Relaxed structures from a DFT study of interstitial H near the interface of nitrided SiO2 on the polar faces of 4H-SiC

They can include metastable forms and reference structures, such as a clean host or a free molecule. Learned potentials proposed many of the starting structures, and made any amorphous part.

A periodic cell (C83H4N13O62Si122, charge +1), relaxed in r2SCAN:
284
Lattice="11.0972 0 0 -0.4268 11.089 0 -0.4669 -0.38 26.8402" pbc="T T T"
C 7.982 0.697 0.541
C 2.02 2.062 0.711
C 3.285 7.292 0.692
C 0.211 7.954 0.711
C 10.122 2.943 0.79
C 6.343 6.524 0.762
N 8.382 8.764 0.843
N 5.001 1.378 0.919
C 1.204 5.061 0.852
N 5.404 9.563 0.858
N 2.447 10.251 0.936
N 10.54 10.968 0.894
N 7.091 3.609 0.96
N 4.187 4.286 0.967
N 9.245 5.832 0.996
Si 9.723 1.133 1.312
Si 5.024 7.857 1.292
Si 2.002 8.557 1.34
Si 10.049 9.295 1.316
Si 7.098 10.006 1.251
Si 1.575 0.326 1.364
Si 6.674 1.902 1.352
Si 3.754 2.589 1.365
Si 0.759 3.332 1.427
Si 8.768 4.134 1.435
Si 5.837 4.774 1.433
Si 2.941 5.516 1.425
Si 8.042 7.067 1.441
Si 4.136 10.761 1.362
Si -0.162 6.25 1.482
C 1.576 0.379 3.248
C 9.681 1.135 3.21
C 6.708 1.857 3.238
C 4.99 7.774 3.2
C 1.99 8.498 3.229
C 10.12 9.239 3.213
C 7.132 10.023 3.175
C 4.141 10.733 3.245
C 3.71 2.592 3.256
C 0.742 3.336 3.288
C 8.828 4.091 3.296
C 5.854 4.831 3.295
C 2.878 5.565 3.288
C -0.122 6.288 3.32
C 7.979 7.059 3.292
Si 6.276 0.14 3.876
Si 3.286 0.87 3.894
Si 0.298 1.606 3.888
Si 8.404 2.354 3.892
Si 5.423 3.09 3.9
Si 2.451 3.829 3.915
Si 10.544 4.56 3.929
Si 7.552 5.325 3.93
Si 4.579 6.062 3.908
Si 1.591 6.787 3.914
Si 9.69 7.539 3.919
Si 6.695 8.299 3.869
Si 3.708 9.008 3.87
Si 0.721 9.741 3.879
Si 8.834 10.49 3.852
C 6.276 0.137 5.776
C 3.289 0.873 5.785
C 0.299 1.608 5.776
C 8.411 2.352 5.781
C 5.431 3.094 5.785
C 2.446 3.835 5.795
C 10.547 4.569 5.802
C 7.555 5.324 5.804
C 4.578 6.063 5.791
C 1.586 6.791 5.798
C 9.688 7.537 5.797
C 6.693 8.283 5.771
C 3.709 9.004 5.772
C 0.725 9.736 5.772
C 8.834 10.481 5.753
Si 1.58 0.371 6.401
Si 9.688 1.111 6.397
Si 6.705 1.86 6.417
Si 3.726 2.6 6.413
Si 0.735 3.335 6.412
Si 8.832 4.084 6.412
Si 5.849 4.823 6.425
Si 2.874 5.563 6.419
Si -0.128 6.304 6.417
Si 7.977 7.05 6.424
Si 4.992 7.784 6.421
Si 2.006 8.513 6.426
Si 10.116 9.26 6.416
Si 7.127 10 6.41
Si 4.14 10.73 6.414
C 1.583 0.366 8.279
C 9.689 1.105 8.274
C 6.705 1.863 8.305
C 3.732 2.604 8.29
C 0.736 3.338 8.29
C 8.827 4.089 8.281
C 5.847 4.822 8.311
C 2.877 5.563 8.296
C -0.133 6.309 8.29
C 7.98 7.046 8.313
C 4.991 7.778 8.31
C 2.005 8.512 8.321
C 10.118 9.262 8.307
C 7.126 9.995 8.301
C 4.139 10.728 8.309
Si -0.117 -0.104 8.938
Si 7.986 0.63 8.937
Si 4.997 1.367 8.942
Si 2.034 2.08 8.892
Si 10.093 2.839 8.872
Si 7.13 3.593 8.939
Si 1.163 5.096 8.896
Si 9.267 5.806 8.938
Si 6.271 6.548 8.949
Si 8.411 8.773 8.944
Si 5.419 9.496 8.95
Si 4.143 4.327 8.952
Si 3.287 7.28 8.961
Si 0.291 8.023 8.956
Si 2.429 10.237 8.957
C 10.087 2.837 10.72
C -0.109 -0.096 10.843
C 7.988 0.635 10.834
C 4.992 1.368 10.836
C 2.044 2.07 10.752
C 7.138 3.598 10.834
C 1.166 5.108 10.757
C 9.271 5.803 10.839
C 6.274 6.546 10.844
C 8.414 8.78 10.837
C 5.414 9.486 10.85
C 4.147 4.329 10.86
C 3.279 7.272 10.868
C 0.28 8.019 10.864
C 2.423 10.231 10.868
Si 0.733 3.336 11.161
Si 9.709 1.145 11.443
Si 6.7 1.874 11.448
Si 8.866 4.065 11.445
Si 7.989 7.049 11.445
Si 1.59 0.396 11.508
Si 3.704 2.601 11.469
Si 5.865 4.823 11.485
Si 2.846 5.542 11.498
Si -0.12 6.278 11.496
Si 4.986 7.754 11.5
Si 1.984 8.498 11.495
Si 10.118 9.282 11.483
Si 7.119 10.001 11.461
Si 4.14 10.728 11.469
C 0.736 3.33 12.885
C 9.726 1.172 13.343
C 6.685 1.885 13.318
C 7.998 7.059 13.311
C 7.111 10.011 13.349
C 3.689 2.612 13.38
C 8.902 4.052 13.366
C 5.904 4.833 13.401
C 2.828 5.505 13.44
C 4.969 7.726 13.424
C 1.968 8.489 13.382
C 10.111 9.313 13.395
C 4.137 10.715 13.36
C 1.592 0.418 13.501
C -0.127 6.255 13.453
Si 0.359 1.84 13.909
Si 8.407 2.36 13.934
Si 2.214 3.737 13.901
Si -0.372 4.384 13.911
Si 7.662 5.331 13.934
Si 3.685 8.987 13.939
Si 6.255 0.161 13.954
Si 3.334 0.889 14.018
Si 5.423 3.129 13.997
Si 9.676 7.584 13.967
Si 6.699 8.266 13.981
Si 8.805 10.555 13.953
Si 4.556 5.967 14.066
Si 1.57 6.736 14.09
Si 0.715 9.747 14.079
C 0.736 3.3 15.207
H 6.712 8.26 15.463
O 3.639 0.971 15.645
O 8.39 2.193 15.576
O 7.949 5.451 15.553
O 3.488 8.953 15.565
O 8.557 10.738 15.592
N 6.302 0.41 15.702
O 4.569 5.69 15.713
N 9.503 7.773 15.684
N 5.378 3.106 15.762
N 0.73 9.434 15.832
N 1.64 6.805 15.873
Si 7.925 0.755 16.199
Si 5.059 1.466 16.304
H 0.721 3.274 16.296
Si 2.133 8.452 16.301
Si 8.995 6.311 16.439
Si 5.019 4.497 16.741
O 10.37 5.44 16.706
Si -0.625 8.774 16.711
Si 0.619 6.26 17.178
O 6.133 5.155 17.742
O 0.031 7.683 17.74
O 7.92 0.866 17.781
O 3.915 3.939 17.839
O 8.253 6.737 17.785
O 2.583 8.453 17.834
O 9.744 9.678 17.845
O 4.908 1.522 17.925
Si 6.891 6.334 18.536
O 1.169 5.656 18.61
O 5.982 7.667 18.698
O 0.305 0.631 18.82
Si 4 2.6 18.759
O 2.521 1.999 18.997
Si 10.015 10.469 19.221
Si 7.631 0.385 19.281
Si 2.478 8.862 19.374
O 6.048 10.328 19.35
O 2.102 10.432 19.438
Si 1.73 0.745 19.587
Si 5.545 8.824 19.739
O 9.021 -0.212 19.811
O 7.444 5.824 19.975
Si 0.701 6.38 20.017
O 3.96 8.757 20
O 7.398 1.732 20.147
O 10.157 6.218 20.14
O 1.445 7.837 20.111
O 4.633 2.834 20.225
O -0.381 9.8 20.566
Si 8.829 5.498 20.738
O 8.943 3.877 20.867
O 1.387 0.877 21.185
O 6.221 8.422 21.157
Si 7.921 2.699 21.341
O 1.203 5.641 21.386
Si 5.136 2.638 21.739
Si 0.2 10.67 21.829
O 6.563 3.398 21.912
O 5.439 1.094 22.158
O 7.593 10.409 22.16
O 8.611 6.091 22.252
O 8.65 1.826 22.502
Si 6.571 9.224 22.493
O 10.516 0.016 22.792
O 4.004 3.156 22.762
O 1.258 9.903 22.796
Si 8.965 0.318 23.003
Si 1.312 5.79 22.978
O 5.288 9.824 23.251
Si 7.656 6.609 23.387
O 2.314 6.964 23.438
Si 5.262 0.26 23.532
O 7.292 8.153 23.459
O 1.852 4.407 23.583
O 6.408 5.664 23.691
O -0.108 6.119 23.718
O 3.7 0.256 23.852
Si 3.198 3.664 24.054
Si 2.027 10.377 24.146
O 8.598 -0.012 24.568
O 4.582 7.304 24.643
O 6.123 0.869 24.782
O 4.218 4.663 24.83
Si 5.285 5.86 24.848
O 8.655 6.655 24.797
Si 2.988 7.55 24.778
O 2.596 9.089 24.923
O 1.486 0.143 25.112
O 2.651 2.534 25.068
Si 10.217 6.019 25.112
O -0.045 2.211 25.199
O 8.262 2.35 25.333
O 9.874 4.481 25.413
Si 7.585 0.852 25.514
H 8.338 7.292 25.471
Si 1.421 1.661 25.68
Si 9.715 2.897 25.817
O 2.524 6.726 26.106
O -0.337 7.17 26.117
O 6.174 5.951 26.194
H 0.797 4.674 26.601

A periodic cell (C83H4N13O62Si122, charge +1), relaxed in r2SCAN:
284
Lattice="11.0972 0 0 -0.4268 11.089 0 -0.4669 -0.38 26.8402" pbc="T T T"
C 7.983 0.705 0.537
C 2.031 2.061 0.707
C 3.293 7.284 0.686
C 0.222 7.938 0.683
C 10.134 2.93 0.787
C 6.34 6.504 0.75
N 8.384 8.773 0.792
N 5.004 1.376 0.919
C 1.218 5.054 0.855
N 5.399 9.569 0.859
N 2.452 10.248 0.937
N 10.557 10.97 0.891
N 7.095 3.602 0.964
N 4.193 4.28 0.968
N 9.256 5.8 1.006
Si 9.733 1.137 1.309
Si 5.026 7.846 1.285
Si 2.013 8.548 1.335
Si 10.142 9.308 1.328
Si 7.041 10.075 1.272
Si 1.596 0.334 1.359
Si 6.673 1.906 1.351
Si 3.756 2.587 1.361
Si 0.769 3.327 1.423
Si 8.78 4.105 1.432
Si 5.835 4.762 1.434
Si 2.947 5.511 1.424
Si 8.035 6.968 1.447
Si 4.128 10.765 1.36
Si -0.145 6.238 1.469
C 1.582 0.375 3.244
C 9.689 1.129 3.207
C 6.714 1.851 3.237
C 4.996 7.769 3.193
C 1.996 8.493 3.226
C 10.119 9.23 3.202
C 7.146 10.014 3.164
C 4.146 10.728 3.243
C 3.716 2.587 3.255
C 0.749 3.33 3.287
C 8.835 4.08 3.294
C 5.86 4.824 3.296
C 2.886 5.56 3.288
C -0.115 6.281 3.313
C 7.987 7.06 3.28
Si 8.844 10.491 3.849
Si 6.277 0.138 3.877
Si 3.292 0.868 3.895
Si 0.307 1.603 3.887
Si 8.41 2.346 3.893
Si 5.427 3.084 3.902
Si 2.457 3.825 3.915
Si 10.553 4.553 3.926
Si 7.558 5.311 3.928
Si 4.584 6.056 3.907
Si 1.598 6.78 3.911
Si 9.702 7.526 3.913
Si 6.694 8.29 3.864
Si 3.713 9.003 3.868
Si 0.734 9.738 3.877
C 8.84 10.475 5.746
C 6.283 0.13 5.771
C 3.295 0.868 5.783
C 0.305 1.603 5.773
C 8.417 2.346 5.779
C 5.437 3.088 5.785
C 2.452 3.829 5.793
C 10.553 4.564 5.798
C 7.562 5.32 5.799
C 4.585 6.058 5.789
C 1.592 6.786 5.795
C 9.693 7.533 5.788
C 6.7 8.278 5.762
C 3.715 8.999 5.769
C 0.729 9.731 5.766
Si 1.586 0.367 6.4
Si 9.695 1.107 6.396
Si 6.712 1.855 6.417
Si 3.732 2.596 6.414
Si 0.741 3.331 6.411
Si 8.839 4.079 6.41
Si 5.855 4.819 6.424
Si 2.88 5.558 6.418
Si -0.122 6.298 6.415
Si 7.983 7.045 6.421
Si 4.997 7.779 6.419
Si 2.012 8.508 6.424
Si 10.122 9.254 6.414
Si 7.134 9.993 6.408
Si 4.146 10.724 6.413
C 1.589 0.361 8.276
C 9.695 1.1 8.27
C 6.711 1.857 8.302
C 3.738 2.6 8.288
C 0.741 3.333 8.286
C 8.832 4.085 8.277
C 5.853 4.817 8.307
C 2.883 5.559 8.292
C -0.128 6.305 8.286
C 7.986 7.042 8.307
C 4.998 7.774 8.306
C 2.01 8.508 8.317
C 10.124 9.257 8.301
C 7.132 9.991 8.296
C 4.146 10.723 8.305
Si -0.111 -0.109 8.937
Si 7.991 0.625 8.936
Si 5.002 1.363 8.941
Si 2.039 2.076 8.891
Si 10.099 2.834 8.87
Si 7.136 3.588 8.938
Si 1.169 5.091 8.894
Si 9.273 5.801 8.936
Si 6.277 6.543 8.947
Si 8.417 8.769 8.942
Si 5.425 9.492 8.948
Si 4.149 4.323 8.951
Si 3.293 7.276 8.959
Si 0.297 8.018 8.954
Si 2.435 10.232 8.956
C 2.049 2.066 10.749
C 10.091 2.833 10.717
C -0.104 -0.1 10.84
C 7.993 0.631 10.831
C 4.998 1.364 10.834
C 7.143 3.594 10.83
C 1.17 5.104 10.753
C 9.277 5.799 10.835
C 6.28 6.543 10.839
C 8.419 8.777 10.833
C 5.419 9.482 10.845
C 4.152 4.326 10.857
C 3.285 7.269 10.863
C 0.284 8.016 10.86
C 2.429 10.227 10.865
Si 0.737 3.332 11.159
Si 9.714 1.141 11.443
Si 6.705 1.87 11.447
Si 8.871 4.061 11.444
Si 7.995 7.045 11.443
Si 1.595 0.393 11.508
Si 3.709 2.598 11.468
Si 5.87 4.819 11.484
Si 2.85 5.538 11.496
Si -0.116 6.274 11.496
Si 4.991 7.75 11.498
Si 1.99 8.494 11.493
Si 10.123 9.279 11.482
Si 7.125 9.997 11.461
Si 4.145 10.724 11.468
C 0.74 3.327 12.883
C 9.731 1.169 13.34
C 6.689 1.882 13.315
C 8.003 7.057 13.306
C 7.115 10.008 13.347
C 3.694 2.61 13.376
C 8.907 4.049 13.362
C 5.91 4.831 13.397
C 2.831 5.503 13.434
C -0.122 6.252 13.449
C 4.973 7.723 13.418
C 1.973 8.485 13.376
C 10.117 9.311 13.39
C 4.142 10.712 13.357
C 1.597 0.415 13.497
Si 0.364 1.837 13.907
Si 8.412 2.357 13.934
Si 2.219 3.735 13.899
Si -0.368 4.381 13.911
Si 7.668 5.33 13.933
Si 3.689 8.983 13.936
Si 6.26 0.159 13.955
Si 3.34 0.887 14.015
Si 5.428 3.127 13.997
Si 9.681 7.582 13.966
Si 6.704 8.262 13.979
Si 8.809 10.553 13.953
Si 4.558 5.963 14.062
Si 1.574 6.733 14.091
Si 0.722 9.743 14.078
C 0.741 3.297 15.204
O 7.958 5.452 15.547
H 6.714 8.255 15.46
O 3.645 0.969 15.64
O 8.395 2.19 15.574
O 3.493 8.947 15.56
O 8.56 10.737 15.589
N 6.307 0.409 15.7
O 4.564 5.685 15.703
N 9.509 7.776 15.678
N 5.383 3.105 15.758
N 0.739 9.431 15.827
N 1.644 6.801 15.87
Si 7.93 0.753 16.204
Si 5.063 1.466 16.304
H 0.725 3.27 16.293
Si 2.14 8.446 16.303
Si 8.997 6.317 16.439
Si 5.021 4.499 16.739
O 10.372 5.444 16.702
Si -0.619 8.778 16.709
Si 0.622 6.259 17.183
O 6.133 5.169 17.725
O 0.037 7.687 17.733
O 7.924 0.866 17.785
O 3.919 3.937 17.834
O 8.245 6.759 17.77
O 2.597 8.44 17.832
O 9.756 9.688 17.838
O 4.912 1.522 17.922
Si 6.89 6.343 18.534
O 1.171 5.658 18.611
O 5.98 7.676 18.699
O 0.303 0.639 18.828
Si 4.004 2.599 18.76
O 2.526 1.996 18.994
Si 10.02 10.47 19.223
Si 7.636 0.39 19.291
Si 2.484 8.858 19.372
O 6.048 10.339 19.352
O 2.099 10.427 19.412
Si 1.735 0.741 19.586
Si 5.552 8.832 19.75
O 9.022 -0.224 19.811
O 7.445 5.808 19.951
Si 0.697 6.379 20.025
O 3.964 8.767 20.005
O 10.156 6.222 20.131
O 1.448 7.836 20.105
O 7.423 1.742 20.152
O 4.643 2.833 20.221
O -0.372 9.797 20.563
Si 8.819 5.529 20.761
O 8.944 3.903 20.899
O 1.406 0.864 21.186
O 6.236 8.43 21.158
Si 7.933 2.713 21.355
O 1.208 5.646 21.39
Si 5.139 2.629 21.738
Si 0.209 10.661 21.829
O 6.562 3.385 21.927
O 5.432 1.079 22.144
O 8.587 6.166 22.228
O 7.584 10.425 22.172
O 8.664 1.832 22.512
Si 6.592 9.207 22.509
O 10.525 0.014 22.789
O 4.001 3.133 22.759
O 1.265 9.894 22.799
Si 8.975 0.32 23
Si 1.31 5.786 22.987
O 5.293 9.812 23.251
O 2.359 6.931 23.439
Si 5.268 0.246 23.518
Si 7.735 6.629 23.492
O 7.314 8.178 23.491
O 1.847 4.387 23.568
O 6.416 5.706 23.676
O -0.084 6.133 23.73
O 3.71 0.239 23.867
Si 3.2 3.666 24.042
Si 2.036 10.359 24.15
O 8.621 0.007 24.579
O 4.598 7.318 24.711
O 6.131 0.874 24.768
O 4.218 4.676 24.803
Si 5.307 5.862 24.828
O 8.649 6.585 24.821
Si 2.998 7.532 24.784
O 2.585 9.068 24.936
O 1.503 0.131 25.124
O 2.66 2.537 25.072
Si 10.137 6.057 25.08
O -0.046 2.174 25.2
O 8.266 2.376 25.345
Si 7.592 0.878 25.49
O 9.965 4.481 25.459
Si 1.43 1.655 25.667
Si 9.736 2.915 25.806
O 2.522 6.707 26.114
O -0.292 7.161 26.116
O 6.163 5.893 26.204
H 0.797 4.681 26.605
H 7.939 8.302 26.604

A periodic cell (C83H4N13O62Si122, charge -1), relaxed in r2SCAN:
284
Lattice="11.0972 0 0 -0.4268 11.089 0 -0.4669 -0.38 26.8402" pbc="T T T"
C 8.013 0.724 0.565
C 2.051 2.069 0.723
C 0.232 7.965 0.685
C 10.158 2.963 0.814
C 6.346 6.555 0.776
N 5.031 1.398 0.947
C 1.252 5.085 0.894
C 3.372 7.317 0.88
N 8.403 8.807 0.91
N 5.435 9.583 0.916
N 10.572 10.988 0.921
N 7.119 3.629 0.989
N 4.216 4.308 1.002
N 9.271 5.837 1.022
N 2.486 10.263 0.963
Si 9.759 1.156 1.322
Si 2.049 8.545 1.337
Si 10.079 9.302 1.314
Si 7.13 10.024 1.278
Si 1.61 0.335 1.375
Si 6.705 1.924 1.367
Si 3.779 2.613 1.372
Si 0.797 3.357 1.433
Si 8.803 4.156 1.443
Si 5.863 4.804 1.441
Si 8.069 7.092 1.407
Si 5.047 7.874 1.374
Si 4.167 10.773 1.382
Si 2.977 5.563 1.459
Si -0.129 6.268 1.466
C 9.709 1.154 3.232
C 10.149 9.26 3.233
C 7.159 10.05 3.214
C 1.603 0.396 3.27
C 6.734 1.877 3.262
C 3.734 2.61 3.277
C 0.772 3.352 3.308
C 8.855 4.106 3.316
C 5.881 4.852 3.318
C 2.91 5.575 3.336
C -0.095 6.308 3.329
C 8.004 7.076 3.294
C 5.043 7.806 3.278
C 2.01 8.523 3.256
C 4.166 10.753 3.276
Si 6.3 0.159 3.895
Si 3.31 0.888 3.907
Si 0.326 1.625 3.896
Si 8.431 2.373 3.902
Si 5.448 3.112 3.909
Si 2.478 3.849 3.932
Si 10.573 4.581 3.93
Si 7.581 5.349 3.933
Si 4.609 6.087 3.933
Si 1.617 6.807 3.922
Si 9.715 7.555 3.915
Si 6.735 8.32 3.897
Si 3.732 9.025 3.891
Si 0.747 9.755 3.891
Si 8.864 10.508 3.862
C 6.296 0.155 5.802
C 3.309 0.89 5.806
C 0.32 1.625 5.794
C 8.432 2.368 5.8
C 5.451 3.111 5.805
C 2.466 3.848 5.82
C 10.569 4.586 5.816
C 7.578 5.343 5.82
C 4.602 6.079 5.822
C 1.607 6.808 5.819
C 9.709 7.554 5.809
C 6.725 8.302 5.805
C 3.729 9.023 5.802
C 0.745 9.755 5.795
C 8.857 10.499 5.774
Si 1.599 0.388 6.411
Si 9.71 1.128 6.406
Si 6.726 1.877 6.427
Si 3.746 2.616 6.424
Si 0.754 3.352 6.42
Si 8.853 4.102 6.416
Si 5.872 4.84 6.435
Si 2.895 5.579 6.428
Si -0.108 6.321 6.421
Si 8.002 7.067 6.434
Si 5.017 7.803 6.433
Si 2.025 8.531 6.436
Si 10.137 9.275 6.422
Si 7.151 10.018 6.424
Si 4.16 10.747 6.427
C 1.599 0.382 8.296
C 9.705 1.121 8.29
C 6.721 1.879 8.323
C 3.748 2.618 8.307
C 0.75 3.352 8.306
C 8.843 4.104 8.294
C 5.864 4.836 8.327
C 2.892 5.578 8.312
C -0.119 6.324 8.303
C 7.997 7.059 8.33
C 5.008 7.794 8.329
C 2.02 8.528 8.338
C 10.133 9.276 8.321
C 7.142 10.013 8.321
C 4.155 10.744 8.329
Si -0.103 -0.089 8.946
Si 8.001 0.646 8.948
Si 2.048 2.095 8.901
Si 10.107 2.854 8.882
Si 7.146 3.608 8.949
Si 1.177 5.11 8.903
Si 9.282 5.819 8.946
Si 5.012 1.382 8.953
Si 4.158 4.342 8.959
Si 6.286 6.562 8.957
Si 3.302 7.296 8.969
Si 0.305 8.037 8.963
Si 8.426 8.788 8.953
Si 5.434 9.511 8.961
Si 2.443 10.252 8.966
C 10.095 2.851 10.734
C 7.998 0.648 10.848
C 2.053 2.084 10.765
C 7.148 3.612 10.847
C 1.173 5.12 10.766
C 9.28 5.814 10.85
C 8.424 8.793 10.848
C -0.1 -0.082 10.855
C 5.003 1.38 10.851
C 4.155 4.341 10.869
C 6.282 6.559 10.855
C 3.288 7.285 10.878
C 0.288 8.032 10.873
C 5.423 9.498 10.864
C 2.433 10.245 10.88
Si 0.74 3.349 11.17
Si 7.997 7.061 11.449
Si 1.598 0.409 11.517
Si 9.718 1.159 11.454
Si 6.71 1.887 11.457
Si 3.713 2.614 11.477
Si 8.874 4.079 11.457
Si 5.871 4.835 11.491
Si 2.853 5.554 11.5
Si -0.114 6.29 11.501
Si 4.993 7.765 11.509
Si 1.993 8.511 11.5
Si 10.127 9.295 11.489
Si 7.129 10.013 11.469
Si 4.148 10.739 11.478
C 0.737 3.342 12.896
C 6.69 1.895 13.327
C 7.999 7.07 13.312
C 9.731 1.185 13.355
C 3.692 2.622 13.387
C 8.904 4.065 13.383
C 5.902 4.841 13.405
C 2.827 5.515 13.434
C 4.971 7.733 13.435
C 1.971 8.5 13.383
C 10.117 9.325 13.398
C 7.117 10.02 13.356
C 4.141 10.722 13.369
C 1.596 0.429 13.511
C -0.127 6.266 13.453
Si 0.364 1.853 13.92
Si 8.41 2.37 13.95
Si 2.218 3.75 13.907
Si -0.37 4.399 13.924
Si 7.654 5.345 13.936
Si 3.685 8.994 13.95
Si 6.261 0.169 13.957
Si 3.338 0.898 14.022
Si 5.426 3.137 14.006
Si 9.675 7.596 13.968
Si 6.702 8.275 13.988
Si 8.811 10.565 13.961
Si 4.549 5.97 14.071
Si 1.568 6.746 14.083
Si 0.721 9.755 14.088
C 0.744 3.316 15.217
H 6.713 8.271 15.468
O 3.641 0.973 15.647
O 8.39 2.196 15.59
O 7.902 5.482 15.553
O 3.479 8.947 15.573
O 8.562 10.746 15.597
N 6.306 0.41 15.698
O 4.525 5.668 15.708
N 9.477 7.803 15.674
N 5.378 3.104 15.765
N 0.731 9.435 15.835
N 1.621 6.8 15.854
Si 7.924 0.754 16.213
Si 5.064 1.463 16.305
H 0.733 3.29 16.307
Si 2.126 8.434 16.314
Si 8.941 6.353 16.439
Si 4.996 4.489 16.749
O 10.311 5.461 16.658
Si -0.636 8.787 16.707
Si 0.578 6.249 17.143
O 6.102 5.185 17.712
O 0.014 7.677 17.707
O 7.9 0.848 17.79
O 8.177 6.806 17.759
O 2.589 8.392 17.838
O 9.741 9.681 17.843
O 4.924 1.502 17.919
O 3.919 3.907 17.855
O 1.105 5.61 18.546
Si 6.834 6.363 18.539
O 5.903 7.676 18.724
O 0.238 0.65 18.814
Si 3.989 2.552 18.764
O 2.503 1.942 18.901
Si 9.981 10.466 19.234
Si 7.583 0.356 19.291
O 5.978 10.327 19.337
Si 2.417 8.81 19.381
O 2.008 10.379 19.358
Si 1.691 0.722 19.54
Si 5.483 8.831 19.788
O 8.534 10.807 19.795
O 7.377 5.797 19.936
O 10.047 6.217 20.02
Si 0.601 6.314 19.968
O 3.892 8.765 20.034
O 7.376 1.705 20.144
O 1.368 7.771 20.062
O 4.59 2.716 20.241
O -0.397 9.828 20.573
Si 8.761 5.5 20.729
O 8.88 3.868 20.819
O 1.399 0.895 21.134
O 6.193 8.459 21.182
Si 7.888 2.691 21.337
O 1.026 5.476 21.266
Si 5.108 2.531 21.766
Si 0.207 10.712 21.826
O 6.511 3.339 21.906
O 5.436 0.989 22.182
O 8.543 6.087 22.202
O 7.625 10.398 22.18
O 8.632 1.83 22.492
Si 6.637 9.178 22.548
O 10.533 0.085 22.78
O 3.978 3.001 22.78
O 1.279 9.966 22.763
Si 1.293 5.769 22.851
O 2.315 7.036 22.858
Si 8.972 0.332 23.013
O 1.909 4.364 23.345
O 5.382 9.78 23.355
Si 7.748 6.557 23.513
O 7.402 8.126 23.455
Si 5.298 0.196 23.596
O -0.102 6.119 23.62
O 6.394 5.702 23.702
O 3.752 0.125 23.978
Si 3.174 3.658 24.016
Si 2.025 10.282 24.178
Si 2.759 7.337 24.41
O 4.39 7.206 24.512
O 8.63 0.035 24.584
O 6.156 0.896 24.805
O 4.282 4.549 24.785
Si 5.222 5.86 24.808
O 8.693 6.442 24.792
O 2.42 8.88 24.825
O 2.584 2.548 25.041
Si 10.231 6.055 25.049
O 1.522 0.089 25.156
O -0.074 2.088 25.223
O 2.038 6.243 25.269
O 8.292 2.401 25.366
Si 7.62 0.899 25.529
O 10.107 4.469 25.469
Si 1.421 1.623 25.679
Si 9.771 2.929 25.829
O -0.356 7.207 26.118
O 6.037 6.02 26.2
H 0.874 4.75 26.646
H 2.742 6.749 26.62
